Relaxed structures from a DFT study of these cases:
- a single Cu adatom on TiN(111), with a full layer of NH in the places of the next N
- a 2-atom Cu cluster on TiN(111), with a full layer of NH in the places of the next N
- a 3-atom Cu cluster on TiN(111), with a full layer of NH in the places of the next N
- a 4-atom Cu cluster on TiN(111), with a full layer of NH in the places of the next N
- a 5-atom Cu cluster on TiN(111), with a full layer of NH in the places of the next N
- a 6-atom Cu cluster on TiN(111), with a full layer of NH in the places of the next N

They can include metastable forms and reference structures, such as a clean host or a free molecule. Learned potentials proposed many of the starting structures, and made any amorphous part.

A slab (Cu4H12N48O12Ti48, net moment 0.9 μB), relaxed in r2SCAN+rVV10 with the first 48 atoms held:
124
Lattice="10.3475 0 0 -5.1737 8.9612 0 0 0 28.9" pbc="T T F"
O 1.725 0 2
O 6.898 0 2
O -0.862 1.494 2
O 4.311 1.494 2
O 1.725 2.987 2
O 6.898 2.987 2
O -0.862 4.481 2
O 4.311 4.481 2
O -3.449 5.974 2
O 1.725 5.974 2
O -0.862 7.468 2
O 4.311 7.468 2
Ti 3.449 0 2.95
Ti 8.623 0 2.95
Ti 0.862 1.494 2.95
Ti 6.036 1.494 2.95
Ti -1.725 2.987 2.95
Ti 3.449 2.987 2.95
Ti 0.862 4.481 2.95
Ti 6.036 4.481 2.95
Ti -1.725 5.974 2.95
Ti 3.449 5.974 2.95
Ti -4.312 7.468 2.95
Ti 0.862 7.468 2.95
N 0 0 4.17
N 5.174 0 4.17
N 2.587 1.494 4.17
N 7.761 1.494 4.17
N 0 2.987 4.17
N 5.174 2.987 4.17
N -2.587 4.481 4.17
N 2.587 4.481 4.17
N 0 5.974 4.17
N 5.174 5.974 4.17
N -2.587 7.468 4.17
N 2.587 7.468 4.17
Ti 1.725 0 5.389
Ti 6.898 0 5.389
Ti -0.862 1.494 5.389
Ti 4.311 1.494 5.389
Ti 1.725 2.987 5.389
Ti 6.898 2.987 5.389
Ti -0.862 4.481 5.389
Ti 4.311 4.481 5.389
Ti -3.449 5.974 5.389
Ti 1.725 5.974 5.389
Ti -0.862 7.468 5.389
Ti 4.311 7.468 5.389
N 3.45 0.001 6.606
N 8.626 0.001 6.612
N 0.863 1.493 6.614
N 6.042 1.493 6.606
N -1.723 2.989 6.611
N 3.448 2.985 6.604
N 0.858 4.478 6.607
N 6.036 4.484 6.603
N -1.728 5.978 6.606
N 3.447 5.973 6.604
N -4.314 7.471 6.61
N 0.862 7.468 6.605
Ti 5.18 0.001 7.82
Ti 2.596 1.489 7.835
Ti 7.771 1.496 7.84
Ti -0.007 2.982 7.845
Ti 5.178 2.99 7.81
Ti -2.594 4.492 7.824
Ti 2.584 4.476 7.817
Ti -0.005 5.976 7.818
Ti 5.165 5.97 7.82
Ti -2.587 7.479 7.835
Ti 2.582 7.457 7.824
Ti 0 0.011 7.856
N 4.318 1.492 9.04
N 1.718 2.975 9.049
N 6.902 2.994 9.043
N -0.869 4.482 9.046
N 4.308 4.48 9.042
N -3.451 5.976 9.043
N 1.724 5.974 9.046
N -0.86 7.468 9.047
N 4.304 7.469 9.045
N 1.726 8.958 9.042
N 1.729 0.011 9.066
N -0.854 1.498 9.086
Ti 6.004 1.503 10.235
Ti 3.451 3.014 10.236
Ti 0.879 4.503 10.241
Ti -4.29 7.444 10.235
Ti 0.879 1.506 10.298
Ti -1.727 2.999 10.294
Ti 6.04 4.478 10.271
Ti -1.716 5.96 10.284
Ti 3.453 5.991 10.289
Ti 0.855 7.481 10.279
Ti -1.726 8.947 10.285
Ti 3.425 8.96 10.272
N 5.169 2.987 11.344
N 2.587 4.482 11.343
N 0.005 5.973 11.347
N -2.587 7.455 11.35
N 5.181 0.01 11.352
N 2.631 1.487 11.439
N 7.745 1.496 11.407
N 0.002 3.014 11.392
N 7.754 4.485 11.362
N 5.175 5.98 11.35
N 2.586 7.471 11.36
N 5.147 8.915 11.437
H 3.137 1.893 12.236
H 5.029 8.267 12.22
H 7.188 1.489 12.266
H 0.233 3.396 12.31
H 5.147 0.015 12.367
H 5.186 3.035 12.359
H 7.767 4.438 12.378
H 2.595 4.487 12.359
H 5.212 5.911 12.363
H 0.006 5.985 12.362
H -2.583 7.397 12.366
H 2.55 7.494 12.375
Cu 9.392 1.512 12.6
Cu 1.404 0.822 12.817
Cu 8.42 2.269 14.579
Cu 0.133 1.217 14.689

A slab (Cu4H12N48O12Ti48), relaxed in r2SCAN+rVV10 with the first 48 atoms held:
124
Lattice="10.3475 0 0 -5.1737 8.9612 0 0 0 28.9" pbc="T T F"
O 1.725 0 2
O 6.898 0 2
O -0.862 1.494 2
O 4.311 1.494 2
O 1.725 2.987 2
O 6.898 2.987 2
O -0.862 4.481 2
O 4.311 4.481 2
O -3.449 5.974 2
O 1.725 5.974 2
O -0.862 7.468 2
O 4.311 7.468 2
Ti 3.449 0 2.95
Ti 8.623 0 2.95
Ti 0.862 1.494 2.95
Ti 6.036 1.494 2.95
Ti -1.725 2.987 2.95
Ti 3.449 2.987 2.95
Ti 0.862 4.481 2.95
Ti 6.036 4.481 2.95
Ti -1.725 5.974 2.95
Ti 3.449 5.974 2.95
Ti -4.312 7.468 2.95
Ti 0.862 7.468 2.95
N 0 0 4.17
N 5.174 0 4.17
N 2.587 1.494 4.17
N 7.761 1.494 4.17
N 0 2.987 4.17
N 5.174 2.987 4.17
N -2.587 4.481 4.17
N 2.587 4.481 4.17
N 0 5.974 4.17
N 5.174 5.974 4.17
N -2.587 7.468 4.17
N 2.587 7.468 4.17
Ti 1.725 0 5.389
Ti 6.898 0 5.389
Ti -0.862 1.494 5.389
Ti 4.311 1.494 5.389
Ti 1.725 2.987 5.389
Ti 6.898 2.987 5.389
Ti -0.862 4.481 5.389
Ti 4.311 4.481 5.389
Ti -3.449 5.974 5.389
Ti 1.725 5.974 5.389
Ti -0.862 7.468 5.389
Ti 4.311 7.468 5.389
N 8.618 0.006 6.607
N 0.861 1.493 6.602
N 6.034 1.497 6.611
N -1.726 2.991 6.61
N 3.453 2.987 6.611
N 0.87 4.479 6.607
N 6.037 4.483 6.619
N -1.724 5.969 6.609
N 3.453 5.975 6.61
N 0.863 7.466 6.602
N 6.031 7.466 6.609
N -1.727 8.957 6.604
Ti 10.337 0.009 7.819
Ti 2.578 1.48 7.816
Ti 7.753 1.508 7.842
Ti 0.011 2.988 7.822
Ti 2.603 4.482 7.842
Ti 0.012 5.97 7.819
Ti -2.593 7.456 7.83
Ti 2.582 7.477 7.822
Ti -0.008 8.948 7.816
Ti 5.176 2.991 7.862
Ti -2.58 4.476 7.859
Ti 5.167 5.978 7.859
N 1.726 0.003 9.039
N -0.865 1.498 9.046
N 4.309 1.489 9.035
N 1.723 2.985 9.04
N -0.855 4.476 9.049
N 1.73 5.974 9.046
N -0.86 7.471 9.039
N 4.304 7.471 9.049
N 1.723 8.958 9.04
N 6.895 2.999 9.085
N 4.323 4.484 9.085
N 6.893 5.964 9.067
Ti -1.716 6.019 10.241
Ti -4.277 7.498 10.239
Ti 3.466 0.028 10.278
Ti 0.858 1.496 10.259
Ti 6.059 1.459 10.253
Ti 3.408 2.99 10.252
Ti 8.634 2.959 10.273
Ti 0.823 4.48 10.251
Ti 6.036 4.48 10.275
Ti 3.419 5.97 10.275
Ti 0.867 7.465 10.259
Ti 3.468 8.927 10.251
N -2.576 7.487 11.348
N -0.001 0.002 11.354
N 2.583 1.492 11.355
N 5.128 2.909 11.369
N 0.004 2.99 11.364
N 0.002 5.974 11.354
N 2.587 7.473 11.364
N 0.001 8.957 11.355
N 7.761 1.487 11.457
N -2.507 4.518 11.485
N 2.58 4.477 11.457
N 5.166 6.062 11.485
H 4.83 2.401 12.209
H -1.736 4.581 12.153
H 4.845 6.766 12.153
H 8.068 0.959 12.277
H 1.971 4.473 12.277
H 0.069 0.059 12.366
H 2.534 1.515 12.369
H 0.006 2.911 12.378
H 0.016 6.062 12.366
H 2.52 7.436 12.378
H -2.529 7.57 12.36
H 0.045 8.926 12.369
Cu 6.922 2.913 12.588
Cu 4.235 4.473 12.588
Cu 6.468 5.225 12.797
Cu 5.637 3.795 14.428

A slab (Cu4H12N48O12Ti48), relaxed in r2SCAN+rVV10 with the first 48 atoms held:
124
Lattice="10.3475 0 0 -5.1737 8.9612 0 0 0 28.9" pbc="T T F"
O 1.725 0 2
O 6.898 0 2
O -0.862 1.494 2
O 4.311 1.494 2
O 1.725 2.987 2
O 6.898 2.987 2
O -0.862 4.481 2
O 4.311 4.481 2
O -3.449 5.974 2
O 1.725 5.974 2
O -0.862 7.468 2
O 4.311 7.468 2
Ti 3.449 0 2.95
Ti 8.623 0 2.95
Ti 0.862 1.494 2.95
Ti 6.036 1.494 2.95
Ti -1.725 2.987 2.95
Ti 3.449 2.987 2.95
Ti 0.862 4.481 2.95
Ti 6.036 4.481 2.95
Ti -1.725 5.974 2.95
Ti 3.449 5.974 2.95
Ti -4.312 7.468 2.95
Ti 0.862 7.468 2.95
N 0 0 4.17
N 5.174 0 4.17
N 2.587 1.494 4.17
N 7.761 1.494 4.17
N 0 2.987 4.17
N 5.174 2.987 4.17
N -2.587 4.481 4.17
N 2.587 4.481 4.17
N 0 5.974 4.17
N 5.174 5.974 4.17
N -2.587 7.468 4.17
N 2.587 7.468 4.17
Ti 1.725 0 5.389
Ti 6.898 0 5.389
Ti -0.862 1.494 5.389
Ti 4.311 1.494 5.389
Ti 1.725 2.987 5.389
Ti 6.898 2.987 5.389
Ti -0.862 4.481 5.389
Ti 4.311 4.481 5.389
Ti -3.449 5.974 5.389
Ti 1.725 5.974 5.389
Ti -0.862 7.468 5.389
Ti 4.311 7.468 5.389
N 3.451 0 6.604
N 8.621 0 6.616
N 0.861 1.486 6.61
N 6.038 1.498 6.605
N -1.724 2.988 6.605
N 3.45 2.987 6.606
N 0.864 4.476 6.605
N 6.034 4.488 6.61
N -1.723 5.975 6.603
N 3.448 5.974 6.616
N 0.866 7.468 6.609
N 6.031 7.468 6.614
Ti 5.178 0.013 7.823
Ti 2.589 1.489 7.821
Ti 7.756 1.508 7.833
Ti -0.001 2.978 7.83
Ti 5.173 2.997 7.83
Ti -2.585 4.485 7.821
Ti 2.582 4.467 7.834
Ti 0.004 5.962 7.822
Ti -2.577 7.468 7.821
Ti 5.166 5.981 7.856
Ti 2.596 7.468 7.86
Ti 5.166 8.954 7.856
N 6.904 0.015 9.046
N 4.313 1.5 9.043
N 1.726 2.985 9.05
N 6.9 2.99 9.05
N -0.861 4.475 9.043
N -3.448 5.981 9.046
N 1.73 5.96 9.046
N -0.871 7.468 9.031
N -3.448 8.954 9.046
N 9.483 1.489 9.053
N 4.309 4.486 9.053
N 4.302 7.468 9.1
Ti 0.888 1.53 10.233
Ti -1.69 2.996 10.247
Ti 3.483 2.979 10.248
Ti 6.062 4.446 10.233
Ti 0.821 7.469 10.204
Ti 3.441 0.004 10.27
Ti 8.616 0.028 10.29
Ti 6.027 1.474 10.277
Ti 0.853 4.502 10.277
Ti 3.443 5.948 10.29
Ti -1.732 5.972 10.27
Ti -4.284 7.469 10.291
N -0.01 5.988 11.339
N 2.53 7.468 11.333
N -0.01 8.948 11.338
N 0.03 0.005 11.447
N 2.591 1.504 11.356
N 0.012 2.986 11.355
N 5.186 2.99 11.355
N 7.764 4.471 11.356
N 5.204 5.97 11.447
N -2.572 7.468 11.359
N 7.728 1.501 11.511
N 2.555 4.473 11.512
H 0.358 0.57 12.234
H 7.576 2.258 12.185
H 2.396 3.716 12.184
H 5.535 5.405 12.232
H 2.005 7.462 12.216
H 2.647 1.436 12.369
H -0.028 3.011 12.37
H 5.146 2.963 12.37
H -2.527 4.537 12.368
H 0.002 5.99 12.355
H -2.55 7.467 12.374
H 0.002 8.945 12.355
Cu 4.597 7.468 12.599
Cu 8.224 0.262 12.934
Cu 3.057 5.706 12.937
Cu 3.295 7.466 14.53

A slab (Cu4H12N48O12Ti48), relaxed in RPBE with the first 48 atoms held:
124
Lattice="10.3475 0 0 -5.1737 8.9612 0 0 0 28.9" pbc="T T F"
O 1.725 0 2
O 6.898 0 2
O -0.862 1.494 2
O 4.311 1.494 2
O 1.725 2.987 2
O 6.898 2.987 2
O -0.862 4.481 2
O 4.311 4.481 2
O -3.449 5.974 2
O 1.725 5.974 2
O -0.862 7.468 2
O 4.311 7.468 2
Ti 3.449 0 2.95
Ti 8.623 0 2.95
Ti 0.862 1.494 2.95
Ti 6.036 1.494 2.95
Ti -1.725 2.987 2.95
Ti 3.449 2.987 2.95
Ti 0.862 4.481 2.95
Ti 6.036 4.481 2.95
Ti -1.725 5.974 2.95
Ti 3.449 5.974 2.95
Ti -4.312 7.468 2.95
Ti 0.862 7.468 2.95
N 0 0 4.17
N 5.174 0 4.17
N 2.587 1.494 4.17
N 7.761 1.494 4.17
N 0 2.987 4.17
N 5.174 2.987 4.17
N -2.587 4.481 4.17
N 2.587 4.481 4.17
N 0 5.974 4.17
N 5.174 5.974 4.17
N -2.587 7.468 4.17
N 2.587 7.468 4.17
Ti 1.725 0 5.389
Ti 6.898 0 5.389
Ti -0.862 1.494 5.389
Ti 4.311 1.494 5.389
Ti 1.725 2.987 5.389
Ti 6.898 2.987 5.389
Ti -0.862 4.481 5.389
Ti 4.311 4.481 5.389
Ti -3.449 5.974 5.389
Ti 1.725 5.974 5.389
Ti -0.862 7.468 5.389
Ti 4.311 7.468 5.389
N 3.449 0 6.637
N 8.616 0.005 6.642
N 0.86 1.494 6.636
N 6.035 1.498 6.646
N 3.454 2.988 6.646
N 8.619 2.99 6.644
N 0.869 4.477 6.642
N -1.723 5.969 6.64
N 3.453 5.972 6.644
N 0.864 7.466 6.637
N 6.031 7.467 6.64
N 6.038 4.484 6.651
Ti 10.337 0.008 7.873
Ti 2.579 1.484 7.876
Ti 7.756 1.505 7.899
Ti 0.005 2.987 7.885
Ti 5.178 2.995 7.921
Ti -2.578 4.479 7.913
Ti 2.599 4.482 7.899
Ti 0.012 5.97 7.874
Ti 5.168 5.982 7.913
Ti -2.591 7.46 7.876
Ti 2.584 7.472 7.884
Ti -0.005 8.95 7.876
N 1.726 0.001 9.109
N 4.311 1.492 9.113
N 9.481 1.497 9.122
N 1.723 2.986 9.116
N -0.86 4.472 9.126
N 1.73 5.972 9.122
N 6.897 5.973 9.128
N -0.862 7.469 9.109
N 4.302 7.465 9.126
N 1.724 8.959 9.116
N 6.899 3.001 9.161
N 4.323 4.489 9.16
Ti 0.853 1.498 10.348
Ti 0.814 4.478 10.338
Ti -1.715 6.025 10.32
Ti -4.272 7.502 10.318
Ti 0.87 7.461 10.348
Ti 3.471 8.918 10.338
Ti 3.466 0.029 10.375
Ti 6.05 1.466 10.363
Ti 3.419 2.985 10.36
Ti 8.622 2.954 10.393
Ti 6.041 4.49 10.383
Ti 3.42 5.956 10.394
N 5.15 2.945 11.434
N 2.581 1.489 11.47
N 0.005 2.986 11.486
N -0.008 5.971 11.473
N -2.578 7.484 11.456
N 2.583 7.471 11.486
N -0.001 8.953 11.471
N 5.175 8.953 11.473
N 7.752 1.476 11.605
N -2.537 4.499 11.636
N 2.577 4.462 11.606
N 5.163 6.026 11.637
H -1.751 4.757 12.245
H 5.006 6.844 12.24
H 8.049 0.818 12.341
H 1.858 4.376 12.339
H 4.997 2.706 12.424
H 0.072 0.086 12.488
H 2.552 1.519 12.49
H -0.006 2.916 12.505
H 0.038 6.077 12.488
H 2.528 7.43 12.505
H -2.55 7.532 12.476
H 0.039 8.943 12.49
Cu 7.173 2.798 12.977
Cu 4.007 4.648 12.98
Cu 6.357 5.036 12.972
Cu 5.538 3.632 14.694

A slab (Cu4H12N48O12Ti48), relaxed in PBEsol with the first 48 atoms held:
124
Lattice="10.3475 0 0 -5.1737 8.9612 0 0 0 28.9" pbc="T T F"
O 1.725 0 2
O 6.898 0 2
O -0.862 1.494 2
O 4.311 1.494 2
O 1.725 2.987 2
O 6.898 2.987 2
O -0.862 4.481 2
O 4.311 4.481 2
O -3.449 5.974 2
O 1.725 5.974 2
O -0.862 7.468 2
O 4.311 7.468 2
Ti 3.449 0 2.95
Ti 8.623 0 2.95
Ti 0.862 1.494 2.95
Ti 6.036 1.494 2.95
Ti -1.725 2.987 2.95
Ti 3.449 2.987 2.95
Ti 0.862 4.481 2.95
Ti 6.036 4.481 2.95
Ti -1.725 5.974 2.95
Ti 3.449 5.974 2.95
Ti -4.312 7.468 2.95
Ti 0.862 7.468 2.95
N 0 0 4.17
N 5.174 0 4.17
N 2.587 1.494 4.17
N 7.761 1.494 4.17
N 0 2.987 4.17
N 5.174 2.987 4.17
N -2.587 4.481 4.17
N 2.587 4.481 4.17
N 0 5.974 4.17
N 5.174 5.974 4.17
N -2.587 7.468 4.17
N 2.587 7.468 4.17
Ti 1.725 0 5.389
Ti 6.898 0 5.389
Ti -0.862 1.494 5.389
Ti 4.311 1.494 5.389
Ti 1.725 2.987 5.389
Ti 6.898 2.987 5.389
Ti -0.862 4.481 5.389
Ti 4.311 4.481 5.389
Ti -3.449 5.974 5.389
Ti 1.725 5.974 5.389
Ti -0.862 7.468 5.389
Ti 4.311 7.468 5.389
N 8.617 0.006 6.594
N 0.86 1.493 6.589
N 6.034 1.497 6.599
N -1.727 2.99 6.598
N 3.453 2.987 6.599
N 0.87 4.479 6.594
N 6.037 4.483 6.606
N -1.724 5.969 6.596
N 3.453 5.974 6.598
N 0.863 7.466 6.589
N 6.031 7.466 6.596
N -1.727 8.958 6.591
Ti 10.338 0.008 7.799
Ti 2.579 1.48 7.796
Ti 7.753 1.508 7.822
Ti 0.01 2.987 7.802
Ti 5.176 2.99 7.838
Ti -2.58 4.476 7.837
Ti 2.603 4.481 7.822
Ti 0.011 5.97 7.799
Ti 5.166 5.978 7.837
Ti -2.593 7.458 7.807
Ti 2.582 7.476 7.802
Ti -0.008 8.948 7.796
N 1.727 0.003 9.006
N -0.866 1.498 9.013
N 4.31 1.491 9.004
N 1.722 2.984 9.008
N -0.857 4.475 9.018
N 1.731 5.973 9.013
N 6.892 5.963 9.034
N -0.861 7.471 9.006
N 4.303 7.469 9.018
N 1.723 8.958 9.008
N 6.894 3.002 9.057
N 4.326 4.484 9.057
Ti 3.464 0.027 10.232
Ti 0.858 1.496 10.209
Ti 6.058 1.455 10.213
Ti 3.405 2.986 10.212
Ti 8.638 2.955 10.234
Ti 0.823 4.479 10.206
Ti 6.036 4.482 10.236
Ti -1.714 6.024 10.191
Ti 3.414 5.971 10.235
Ti -4.274 7.502 10.19
Ti 0.866 7.465 10.209
Ti 3.467 8.927 10.206
N 2.582 1.494 11.312
N 5.125 2.903 11.335
N 0.002 2.989 11.323
N -0.003 5.973 11.312
N -2.574 7.491 11.301
N 2.588 7.47 11.322
N 0.002 8.957 11.312
N 5.174 8.958 11.312
N 7.771 1.469 11.414
N 2.561 4.476 11.414
N -2.498 4.523 11.46
N 5.166 6.072 11.46
H -1.668 4.616 12.068
H 4.839 6.841 12.067
H 8.082 0.921 12.23
H 4.831 2.404 12.196
H 1.93 4.468 12.23
H 0.086 0.072 12.331
H 2.535 1.519 12.335
H 0.002 2.903 12.344
H 0.018 6.083 12.331
H 2.514 7.428 12.344
H -2.54 7.549 12.325
H 0.047 8.93 12.335
Cu 6.947 2.921 12.452
Cu 4.229 4.497 12.453
Cu 6.467 5.225 12.719
Cu 5.619 3.761 14.315

A slab (Cu5H12N48O12Ti48), relaxed in r2SCAN+rVV10 with the first 48 atoms held:
125
Lattice="10.3475 0 0 -5.1737 8.9612 0 0 0 28.9" pbc="T T F"
O 1.725 0 2
O 6.898 0 2
O -0.862 1.494 2
O 4.311 1.494 2
O 1.725 2.987 2
O 6.898 2.987 2
O -0.862 4.481 2
O 4.311 4.481 2
O -3.449 5.974 2
O 1.725 5.974 2
O -0.862 7.468 2
O 4.311 7.468 2
Ti 3.449 0 2.95
Ti 8.623 0 2.95
Ti 0.862 1.494 2.95
Ti 6.036 1.494 2.95
Ti -1.725 2.987 2.95
Ti 3.449 2.987 2.95
Ti 0.862 4.481 2.95
Ti 6.036 4.481 2.95
Ti -1.725 5.974 2.95
Ti 3.449 5.974 2.95
Ti -4.312 7.468 2.95
Ti 0.862 7.468 2.95
N 0 0 4.17
N 5.174 0 4.17
N 2.587 1.494 4.17
N 7.761 1.494 4.17
N 0 2.987 4.17
N 5.174 2.987 4.17
N -2.587 4.481 4.17
N 2.587 4.481 4.17
N 0 5.974 4.17
N 5.174 5.974 4.17
N -2.587 7.468 4.17
N 2.587 7.468 4.17
Ti 1.725 0 5.389
Ti 6.898 0 5.389
Ti -0.862 1.494 5.389
Ti 4.311 1.494 5.389
Ti 1.725 2.987 5.389
Ti 6.898 2.987 5.389
Ti -0.862 4.481 5.389
Ti 4.311 4.481 5.389
Ti -3.449 5.974 5.389
Ti 1.725 5.974 5.389
Ti -0.862 7.468 5.389
Ti 4.311 7.468 5.389
N 3.45 0 6.606
N 8.621 0 6.602
N 0.863 1.496 6.603
N 6.035 1.493 6.607
N -1.725 2.988 6.606
N 3.451 2.988 6.607
N 0.862 4.483 6.607
N 6.037 4.479 6.608
N -1.725 5.973 6.607
N 3.449 5.974 6.606
N -4.311 7.466 6.602
N 0.86 7.468 6.608
Ti 0 -0.001 7.803
Ti 5.169 0 7.826
Ti 2.589 1.496 7.815
Ti 7.759 1.493 7.817
Ti 0.001 2.991 7.815
Ti 5.174 2.984 7.824
Ti -2.585 4.476 7.826
Ti 2.587 4.48 7.822
Ti -0.003 5.973 7.824
Ti 5.176 5.971 7.815
Ti -2.587 7.466 7.817
Ti 2.584 7.468 7.815
N 1.728 0 9.031
N 6.896 0 9.044
N -0.865 1.497 9.031
N 1.727 2.991 9.041
N 4.309 4.48 9.048
N -3.448 5.973 9.044
N 1.725 5.972 9.048
N 4.31 7.465 9.032
N 4.312 1.494 9.053
N 6.897 2.988 9.051
N -0.863 4.481 9.053
N -0.861 7.468 9.051
Ti 0.86 1.49 10.247
Ti 3.452 0.004 10.295
Ti 8.63 0 10.266
Ti 6.048 1.498 10.295
Ti -1.722 2.991 10.294
Ti 3.445 2.977 10.295
Ti 0.856 4.472 10.295
Ti 6.03 4.492 10.294
Ti -1.727 5.987 10.295
Ti 3.448 5.973 10.296
Ti -4.315 7.474 10.266
Ti 0.874 7.468 10.294
N 0 0 11.307
N 2.576 1.486 11.344
N 7.769 1.492 11.34
N -0.001 2.974 11.344
N 5.174 2.989 11.349
N 0.001 5.975 11.349
N 5.171 5.979 11.337
N -2.593 7.474 11.341
N 2.592 7.467 11.337
N 5.181 0 11.35
N -2.591 4.487 11.351
N 2.584 4.476 11.351
H 0.039 0.068 12.34
H 7.859 1.41 12.363
H 2.451 1.469 12.363
H 0.046 2.857 12.363
H 5.17 3.002 12.365
H 2.594 4.495 12.367
H 7.751 4.476 12.368
H 0.014 5.979 12.365
H 5.185 6.08 12.366
H -2.708 7.511 12.363
H 2.671 7.531 12.366
H 0.001 8.952 12.368
Cu 7.713 0.017 14.275
Cu 1.387 0.083 14.27
Cu -0.621 1.249 14.27
Cu -3.859 6.685 14.273
Cu 4.526 7.853 14.285

A slab (Cu5H12N48O12Ti48), relaxed in r2SCAN+rVV10 with the first 48 atoms held:
125
Lattice="10.3475 0 0 -5.1737 8.9612 0 0 0 28.9" pbc="T T F"
O 1.725 0 2
O 6.898 0 2
O -0.862 1.494 2
O 4.311 1.494 2
O 1.725 2.987 2
O 6.898 2.987 2
O -0.862 4.481 2
O 4.311 4.481 2
O -3.449 5.974 2
O 1.725 5.974 2
O -0.862 7.468 2
O 4.311 7.468 2
Ti 3.449 0 2.95
Ti 8.623 0 2.95
Ti 0.862 1.494 2.95
Ti 6.036 1.494 2.95
Ti -1.725 2.987 2.95
Ti 3.449 2.987 2.95
Ti 0.862 4.481 2.95
Ti 6.036 4.481 2.95
Ti -1.725 5.974 2.95
Ti 3.449 5.974 2.95
Ti -4.312 7.468 2.95
Ti 0.862 7.468 2.95
N 0 0 4.17
N 5.174 0 4.17
N 2.587 1.494 4.17
N 7.761 1.494 4.17
N 0 2.987 4.17
N 5.174 2.987 4.17
N -2.587 4.481 4.17
N 2.587 4.481 4.17
N 0 5.974 4.17
N 5.174 5.974 4.17
N -2.587 7.468 4.17
N 2.587 7.468 4.17
Ti 1.725 0 5.389
Ti 6.898 0 5.389
Ti -0.862 1.494 5.389
Ti 4.311 1.494 5.389
Ti 1.725 2.987 5.389
Ti 6.898 2.987 5.389
Ti -0.862 4.481 5.389
Ti 4.311 4.481 5.389
Ti -3.449 5.974 5.389
Ti 1.725 5.974 5.389
Ti -0.862 7.468 5.389
Ti 4.311 7.468 5.389
N 3.448 -0.001 6.606
N 0.86 1.493 6.607
N 6.036 1.492 6.602
N -1.724 2.987 6.606
N 3.447 2.987 6.602
N 0.86 4.48 6.607
N 6.036 4.482 6.602
N -1.724 5.975 6.607
N 3.449 5.974 6.606
N -4.311 7.469 6.607
N 0.863 7.466 6.607
N 3.449 8.959 6.607
Ti 10.346 -0.001 7.822
Ti 2.583 1.494 7.813
Ti 7.76 1.49 7.813
Ti -0.002 2.986 7.823
Ti 5.173 2.985 7.802
Ti -2.587 4.484 7.813
Ti 2.582 4.48 7.813
Ti -0.001 5.974 7.822
Ti 5.175 5.976 7.813
Ti -2.587 7.468 7.824
Ti 2.587 7.464 7.821
Ti 0.001 8.959 7.814
N -0.861 1.492 9.049
N 4.31 1.49 9.031
N 1.72 2.987 9.045
N 6.9 2.985 9.031
N 4.309 4.483 9.028
N -3.449 5.977 9.045
N 1.723 5.973 9.049
N -0.863 7.465 9.049
N 4.311 7.468 9.049
N 1.724 8.959 9.044
N -0.859 4.481 9.051
N -3.452 8.957 9.051
Ti 8.619 0.007 10.293
Ti 0.871 1.488 10.294
Ti 6.033 1.497 10.272
Ti -1.723 2.983 10.283
Ti 3.452 2.984 10.257
Ti 0.876 4.479 10.305
Ti 6.034 4.475 10.257
Ti -1.726 5.963 10.295
Ti 3.449 5.972 10.287
Ti 0.857 7.473 10.293
Ti 6.029 7.453 10.306
Ti -1.724 8.956 10.284
N 5.17 0.005 11.337
N 2.591 1.494 11.334
N 7.754 1.498 11.337
N 5.172 2.986 11.308
N 2.598 4.477 11.347
N 7.753 4.475 11.332
N 5.167 5.961 11.346
N 2.583 7.47 11.346
N -0.001 2.985 11.351
N -0.001 5.973 11.352
N -2.588 7.464 11.351
N 5.172 8.96 11.352
H 5.144 3.058 12.341
H 10.332 0.007 12.368
H 5.178 0.108 12.363
H 2.7 1.548 12.357
H 7.675 1.551 12.363
H -0.012 2.974 12.368
H 2.729 4.438 12.367
H 7.675 4.409 12.357
H 5.144 5.832 12.367
H 0.008 5.996 12.368
H -2.562 7.481 12.368
H 2.596 7.46 12.362
Cu 3.749 3.179 14.228
Cu 5.763 4.333 14.227
Cu 3.807 0.819 14.289
Cu 5.779 1.969 14.253
Cu 7.769 3.09 14.289
